Relaxed structures: P6/mmm MgB2(0001) on I41/amd MoB(001)

6 cells of MgB2(0001) on 5 of MoB(001), with [11-20] along [010]; the film is strained by +1.6% and −2.3% in the plane and +0.2% along its normal. The learned potential PET-MAD placed the film on the substrate, for up to three pairs of terminations. DFT then relaxed up to 6 Å on each side of the interface, with the rest of the substrate held and the rest of the film rigid, and the same atoms of each slab alone.

The interface (78 B, 24 Mg and 30 Mo atoms), relaxed in r2SCAN+rVV10:
132
Lattice="3.115 0 0 0 15.5752 0 0 0 38.4" pbc="T T F"
B 1.558 0.004 6.838
B 1.558 3.119 6.838
B 1.558 6.234 6.838
B 1.558 9.349 6.838
B 1.558 12.464 6.838
Mo 3.115 1.559 7.168
Mo 3.115 4.674 7.168
Mo 3.115 7.789 7.168
Mo 3.115 10.904 7.168
Mo 3.115 14.019 7.168
Mo 1.557 0 9.068
Mo 1.557 3.115 9.068
Mo 1.557 6.23 9.068
Mo 1.557 9.345 9.068
Mo 1.557 12.46 9.068
B 3.113 1.557 9.7
B 3.113 4.672 9.7
B 3.113 7.787 9.7
B 3.113 10.902 9.7
B 3.113 14.017 9.7
B 1.556 1.558 10.772
B 1.556 4.673 10.772
B 1.556 7.788 10.772
B 1.556 10.903 10.772
B 1.556 14.018 10.772
Mo 3.114 0.002 11.471
Mo 3.114 3.117 11.471
Mo 3.114 6.232 11.471
Mo 3.114 9.347 11.471
Mo 3.114 12.462 11.471
Mo 1.556 7.769 13.239
Mo 1.542 10.904 13.221
Mo 1.556 14.038 13.239
Mo 1.564 1.564 13.27
Mo 1.564 4.668 13.27
B 3.099 9.331 13.928
B 3.099 12.477 13.928
B 0.009 0.017 13.988
B 0.017 3.116 14.016
B 0.009 6.216 13.989
B 3.093 10.903 14.923
B 3.11 7.774 14.981
B 3.11 14.034 14.98
B 0.017 1.56 15.055
B 0.017 4.671 15.055
Mo 1.526 9.335 15.637
Mo 1.526 12.472 15.637
Mo 1.595 3.116 15.741
Mo 1.568 6.27 15.7
Mo 1.567 15.537 15.7
Mo 0.023 10.903 17.346
Mo 2.984 7.907 17.567
Mo 2.984 13.9 17.566
Mo 0.11 1.499 17.702
Mo 0.11 4.731 17.701
B 1.674 3.115 18.037
B 1.53 6.389 18.045
B 1.494 9.512 18.019
B 1.494 12.295 18.02
B 1.53 15.417 18.045
B 0.443 6.451 19.49
B 0.553 10.005 19.507
B 0.553 11.799 19.507
B 0.443 15.353 19.49
B 1.787 2.221 19.572
B 1.787 4.009 19.572
B 2.018 7.327 19.571
B 2.137 9.079 19.566
B 2.138 12.725 19.566
B 2.018 14.477 19.571
B 0.22 1.464 19.834
B 0.221 4.765 19.834
Mg 0.467 8.284 21.316
Mg 2.059 10.901 21.289
Mg 0.468 13.519 21.317
Mg 1.912 0.55 21.426
Mg 1.912 5.678 21.426
Mg 0.35 3.114 21.471
B 0.393 1.387 23.14
B 0.393 4.84 23.14
B 0.408 6.599 23.105
B 1.971 7.429 23.078
B 1.984 9.196 23.054
B 0.433 10.015 23.054
B 0.433 11.787 23.054
B 1.984 12.606 23.054
B 1.971 14.374 23.078
B 0.408 15.204 23.105
B 1.945 2.24 23.157
B 1.945 3.987 23.157
Mg 1.968 0.518 24.871
Mg 0.41 3.113 24.871
Mg 1.968 5.709 24.871
Mg 0.41 8.305 24.871
Mg 1.968 10.901 24.871
Mg 0.41 13.497 24.871
B 0.411 1.384 26.62
B 1.967 2.247 26.62
B 1.968 3.979 26.62
B 0.409 4.843 26.62
B 0.411 6.575 26.62
B 1.967 7.439 26.62
B 1.968 9.171 26.62
B 0.409 10.035 26.62
B 0.411 11.767 26.62
B 1.967 12.631 26.62
B 1.968 14.363 26.62
B 0.409 15.227 26.62
Mg 1.968 0.52 28.313
Mg 0.41 3.116 28.313
Mg 1.968 5.712 28.313
Mg 0.41 8.308 28.313
Mg 1.968 10.904 28.313
Mg 0.41 13.499 28.313
B 0.412 1.384 30.052
B 1.968 2.248 30.051
B 1.97 3.98 30.052
B 0.41 4.844 30.051
B 0.412 6.576 30.052
B 1.968 7.44 30.051
B 1.97 9.171 30.052
B 0.41 10.035 30.051
B 0.412 11.767 30.052
B 1.968 12.631 30.051
B 1.97 14.363 30.052
B 0.41 15.227 30.051
Mg 1.969 0.519 31.712
Mg 0.411 3.115 31.712
Mg 1.969 5.71 31.712
Mg 0.411 8.306 31.712
Mg 1.969 10.902 31.712
Mg 0.411 13.498 31.712

The strained slab of P6/mmm MgB2(0001) alone (48 B and 24 Mg atoms), relaxed in r2SCAN+rVV10:
72
Lattice="3.115 0 0 0 15.5752 0 0 0 25.6" pbc="T T F"
B 0.436 1.376 6.688
B 1.998 2.239 6.688
B 1.994 3.971 6.688
B 0.441 4.835 6.688
B 0.436 6.567 6.688
B 1.998 7.431 6.688
B 1.994 9.163 6.688
B 0.441 10.027 6.688
B 0.436 11.759 6.688
B 1.998 12.623 6.688
B 1.993 14.355 6.688
B 0.44 15.219 6.688
Mg 1.996 0.509 8.388
Mg 0.438 3.105 8.388
Mg 1.996 5.701 8.388
Mg 0.438 8.297 8.388
Mg 1.996 10.893 8.388
Mg 0.438 13.489 8.388
B 0.438 1.394 10.183
B 1.996 2.221 10.183
B 1.996 3.99 10.183
B 0.438 4.816 10.183
B 0.438 6.586 10.183
B 1.996 7.412 10.182
B 1.996 9.182 10.183
B 0.438 10.008 10.182
B 0.438 11.778 10.183
B 1.996 12.604 10.183
B 1.996 14.373 10.183
B 0.438 15.2 10.183
Mg 1.996 0.509 11.95
Mg 0.438 3.105 11.95
Mg 1.996 5.701 11.95
Mg 0.438 8.297 11.95
Mg 1.996 10.892 11.95
Mg 0.438 13.488 11.95
B 0.439 1.375 13.7
B 1.995 2.239 13.7
B 1.997 3.971 13.7
B 0.438 4.834 13.7
B 0.439 6.567 13.7
B 1.995 7.43 13.7
B 1.997 9.162 13.7
B 0.438 10.026 13.7
B 0.439 11.758 13.7
B 1.995 12.622 13.7
B 1.997 14.354 13.7
B 0.438 15.218 13.7
Mg 1.996 0.511 15.393
Mg 0.438 3.107 15.393
Mg 1.996 5.703 15.393
Mg 0.438 8.299 15.393
Mg 1.996 10.895 15.393
Mg 0.438 13.491 15.393
B 0.44 1.375 17.132
B 1.996 2.239 17.131
B 1.998 3.971 17.132
B 0.439 4.835 17.131
B 0.44 6.567 17.132
B 1.996 7.431 17.131
B 1.998 9.163 17.132
B 0.439 10.027 17.131
B 0.44 11.759 17.132
B 1.996 12.623 17.131
B 1.998 14.354 17.132
B 0.439 15.218 17.131
Mg 1.997 0.51 18.791
Mg 0.439 3.106 18.791
Mg 1.997 5.702 18.791
Mg 0.439 8.298 18.791
Mg 1.997 10.893 18.791
Mg 0.439 13.489 18.791
